Relaxed surfaces of CoB (Pnma)

Miller indices refer to the conventional cell with roughly a = 5.2 Å, b = 3.0 Å, c = 3.9 Å. A slab's termination, or an adsorbate's site, needn't be the most stable one. Unless it was free, the lattice is the bulk crystal's, which may come from another functional.

A (210) slab (16 B and 16 Co atoms), relaxed in RPBE:
32
Lattice="3.9396 0 0 0 8.0601 0 0 0 20.7216" pbc="T T F"
B 3.422 3.541 7.108
B 2.487 7.571 7.108
Co 2.503 1.618 7.274
Co 3.406 5.648 7.274
B 0.504 2.123 7.599
Co 1.47 3.994 7.603
B 1.466 6.153 7.599
Co 0.5 8.024 7.603
B 3.46 1.208 8.994
B 2.45 5.238 8.994
Co 3.431 3.323 9.168
Co 2.478 7.353 9.168
Co 1.461 1.695 9.592
Co 0.509 5.725 9.592
B 1.481 3.826 9.708
B 0.489 7.856 9.708
B 2.459 2.893 11.014
B 3.451 6.923 11.014
Co 3.431 0.994 11.13
Co 2.478 5.024 11.13
Co 0.508 3.396 11.554
Co 1.461 7.426 11.554
B 1.49 1.481 11.728
B 0.48 5.511 11.728
B 2.474 0.566 13.122
Co 2.47 2.724 13.118
B 3.436 4.596 13.122
Co 3.44 6.754 13.118
Co 0.533 1.071 13.447
Co 1.436 5.101 13.447
B 0.518 3.178 13.614
B 1.452 7.208 13.614

A (210) slab with N added as an adsorbate (32 B, 32 Co and 1 N atoms), relaxed in RPBE with the first 32 atoms held:
65
Lattice="7.8793 0 0 0 8.0601 0 0 0 20.7216" pbc="T T F"
B 3.422 3.541 5.858
B 7.362 3.541 5.858
B 2.487 7.571 5.858
B 6.427 7.571 5.858
Co 2.503 1.618 6.024
Co 6.443 1.618 6.024
Co 3.406 5.648 6.024
Co 7.346 5.648 6.024
B 0.504 2.123 6.349
B 4.443 2.123 6.349
B 1.466 6.153 6.349
B 5.406 6.153 6.349
Co 1.47 3.994 6.353
Co 5.41 3.994 6.353
Co 0.5 8.024 6.353
Co 4.44 8.024 6.353
B 3.46 1.208 7.744
B 7.399 1.208 7.744
B 2.45 5.238 7.744
B 6.389 5.238 7.744
Co 3.431 3.323 7.918
Co 7.371 3.323 7.918
Co 2.478 7.353 7.918
Co 6.418 7.353 7.918
Co 1.461 1.695 8.342
Co 5.401 1.695 8.342
Co 0.509 5.725 8.342
Co 4.448 5.725 8.342
B 1.481 3.826 8.458
B 5.42 3.826 8.458
B 0.489 7.856 8.458
B 4.429 7.856 8.458
B 2.456 2.901 9.75
B 6.405 2.897 9.758
B 3.441 6.92 9.771
B 7.398 6.925 9.776
Co 3.433 1.005 9.869
Co 7.368 0.982 9.87
Co 2.472 5.034 9.899
Co 6.42 5.038 9.879
Co 0.503 3.406 10.306
Co 4.457 3.385 10.271
Co 1.474 7.424 10.324
Co 5.377 7.414 10.312
B 1.485 1.488 10.456
B 5.433 1.48 10.47
B 0.491 5.527 10.49
B 4.41 5.526 10.497
B 2.488 0.645 11.799
Co 2.483 2.728 11.85
B 3.5 4.539 11.799
B 6.404 0.573 11.869
Co 6.409 2.729 11.862
B 7.369 4.595 11.854
Co 7.372 6.769 11.862
Co 3.424 6.743 11.977
Co 0.511 1.131 12.177
Co 4.477 1.077 12.187
Co 1.448 5.018 12.242
Co 5.4 5.1 12.192
B 0.512 3.176 12.375
B 4.47 3.171 12.368
B 5.392 7.204 12.382
B 1.451 7.47 12.596
N 2.007 6.382 13.302

A (210) slab with N added as an adsorbate (32 B, 32 Co and 1 N atoms), relaxed in RPBE with the first 32 atoms held:
65
Lattice="7.8793 0 0 0 8.0601 0 0 0 20.7216" pbc="T T F"
B 3.422 3.541 5.858
B 7.362 3.541 5.858
B 2.487 7.571 5.858
B 6.427 7.571 5.858
Co 2.503 1.618 6.024
Co 6.443 1.618 6.024
Co 3.406 5.648 6.024
Co 7.346 5.648 6.024
B 0.504 2.123 6.349
B 4.443 2.123 6.349
B 1.466 6.153 6.349
B 5.406 6.153 6.349
Co 1.47 3.994 6.353
Co 5.41 3.994 6.353
Co 0.5 8.024 6.353
Co 4.44 8.024 6.353
B 3.46 1.208 7.744
B 7.399 1.208 7.744
B 2.45 5.238 7.744
B 6.389 5.238 7.744
Co 3.431 3.323 7.918
Co 7.371 3.323 7.918
Co 2.478 7.353 7.918
Co 6.418 7.353 7.918
Co 1.461 1.695 8.342
Co 5.401 1.695 8.342
Co 0.509 5.725 8.342
Co 4.448 5.725 8.342
B 1.481 3.826 8.458
B 5.42 3.826 8.458
B 0.489 7.856 8.458
B 4.429 7.856 8.458
B 2.451 2.898 9.763
B 6.418 2.919 9.794
B 3.443 6.925 9.756
B 7.382 6.903 9.771
Co 3.432 0.998 9.872
Co 7.362 0.987 9.868
Co 2.462 5.017 9.874
Co 6.423 5.021 9.875
Co 4.445 3.409 10.289
Co 1.451 7.414 10.295
Co 5.395 7.428 10.311
B 1.492 1.477 10.442
Co 0.519 3.388 10.356
B 5.428 1.498 10.477
B 0.477 5.484 10.483
B 4.412 5.51 10.457
Co 2.507 2.703 11.846
Co 6.373 2.712 11.848
B 3.432 4.61 11.838
B 2.478 0.582 11.853
B 6.399 0.595 11.876
Co 3.413 6.774 11.851
Co 7.363 6.797 11.887
Co 0.543 1.078 12.144
Co 4.458 1.069 12.195
Co 1.441 5.157 12.21
Co 5.314 5.208 12.24
B 4.45 3.197 12.352
B 1.449 7.247 12.359
B 5.36 7.262 12.386
B 0.627 3.041 12.615
B 7.176 4.973 12.796
N 0.195 4.118 13.429
